Relaxed structures: P63/mmc TiSe(10-10) on Fm-3m NbN(100)

2 cells of TiSe(10-10) on 5 of NbN(100), with [1-210] along [01-3]; the film is strained by +3.1% and +2.0% in the plane and −1.9% along its normal. The learned potential PET-MAD placed the film on the substrate, for up to three pairs of terminations. DFT then relaxed up to 6 Å on each side of the interface, with the rest of the substrate held and the rest of the film rigid, and the same atoms of each slab alone.

The interface (30 N, 30 Nb, 16 Se and 16 Ti atoms), relaxed in r2SCAN+rVV10:
92
Lattice="3.1143 6.2286 0 -6.2286 3.1143 0 0 0 38.4" pbc="T T F"
N -6.221 3.116 7.186
N -3.106 3.116 7.186
N 0.008 3.116 7.186
N -3.106 6.23 7.186
N 0.008 6.23 7.186
Nb -1.551 1.558 7.461
Nb -4.666 4.672 7.461
Nb -1.551 4.672 7.461
Nb 1.563 4.672 7.461
Nb -1.551 7.786 7.461
Nb 0.001 0.001 9.383
Nb -3.113 3.116 9.383
Nb 0.001 3.116 9.383
Nb -3.114 6.23 9.383
Nb 0.001 6.23 9.383
N -1.556 1.559 9.571
N -4.67 4.673 9.571
N -1.556 4.673 9.571
N 1.558 4.673 9.571
N -1.556 7.788 9.571
N 0 0 11.737
Nb -1.557 1.557 11.737
N -3.114 3.114 11.737
N 0 3.114 11.737
Nb -4.671 4.671 11.737
Nb -1.557 4.671 11.737
Nb 1.557 4.671 11.737
N -3.114 6.229 11.737
N 0 6.229 11.737
Nb -1.557 7.786 11.737
N -1.387 1.535 13.888
Nb -3.113 2.91 13.886
Nb -6.074 3.06 13.906
Nb 0.19 3.103 13.865
N -1.551 4.63 13.878
N 1.528 4.833 13.91
Nb -3.33 6.2 13.901
Nb -0.028 6.38 13.887
N -4.599 4.529 14.027
N -1.678 7.652 14.015
N -0.13 2.987 16.013
Nb -1.776 1.533 16.065
N -3.121 3.258 16.096
Nb 1.524 4.46 16.102
Nb -1.432 4.693 16.117
N 0.053 6.128 16.113
N -3.001 6.179 16.134
N 3.09 6.204 16.085
Nb -4.707 4.729 16.303
Nb -1.47 7.798 16.257
N -1.539 1.506 18.218
Nb 0.1 3.152 18.188
N -1.442 4.703 18.241
N 1.556 4.672 18.23
Nb -3.127 9.275 18.246
Nb -3.108 2.903 18.27
Nb -2.956 6.293 18.29
N -4.567 4.641 18.491
N -1.467 7.691 18.523
Nb 0.106 6.223 18.928
Ti -4.593 4.536 20.416
Se -0.008 3.364 20.786
Se 2.037 6.256 20.771
Ti -0.442 5.869 21.59
Ti -2.224 2.209 21.674
Ti -3.851 7.019 21.833
Se -2.83 4.753 22.392
Se -1.527 8.036 22.38
Se -0.533 1.611 23.55
Se 0.783 4.833 23.614
Ti 0.19 7.325 24.311
Ti -4.393 5.742 24.401
Ti -1.542 3.76 24.507
Ti -3.087 8.451 24.5
Se -3.873 3.267 25.408
Se -2.086 6.27 25.41
Se 0.131 3.22 26.5
Se 1.688 6.334 26.5
Ti -2.17 2.423 27.455
Ti -5.356 4.016 27.458
Ti -0.613 5.537 27.455
Ti -3.799 7.131 27.458
Se -2.984 4.776 28.204
Se -1.427 7.891 28.204
Se -0.65 1.67 29.59
Se 0.907 4.784 29.59
Ti -1.608 4.097 30.081
Ti -4.358 5.469 30.079
Ti -0.051 7.211 30.081
Ti -2.801 8.583 30.079
Se -3.765 3.226 31.314
Se -2.208 6.341 31.314

The strained slab of P63/mmc TiSe(10-10) alone (16 Se and 16 Ti atoms), relaxed in r2SCAN+rVV10:
32
Lattice="3.1143 6.2286 0 -6.2286 3.1143 0 0 0 24" pbc="T T F"
Se 0.564 3.388 6.635
Se 2.121 6.502 6.635
Ti -1.615 2.532 7.855
Ti -5.043 4.245 7.853
Ti -0.057 5.645 7.854
Ti -3.484 7.36 7.855
Se -2.55 4.945 8.302
Se -0.993 8.059 8.302
Se -0.217 1.829 9.719
Se 1.343 4.942 9.719
Ti -1.018 4.177 10.362
Ti -4.084 5.707 10.361
Ti 0.538 7.289 10.362
Ti -2.526 8.824 10.361
Se -3.331 3.386 11.404
Se -1.772 6.499 11.404
Se 0.565 3.385 12.518
Se 2.122 6.499 12.518
Ti -1.736 2.588 13.474
Ti -4.923 4.182 13.476
Ti -0.179 5.703 13.474
Ti -3.365 7.296 13.476
Se -2.55 4.941 14.223
Se -0.993 8.056 14.223
Se -0.216 1.835 15.608
Se 1.341 4.95 15.608
Ti -1.174 4.262 16.099
Ti -3.925 5.634 16.098
Ti 0.383 7.377 16.099
Ti -2.367 8.749 16.098
Se -3.331 3.392 17.333
Se -1.774 6.506 17.333
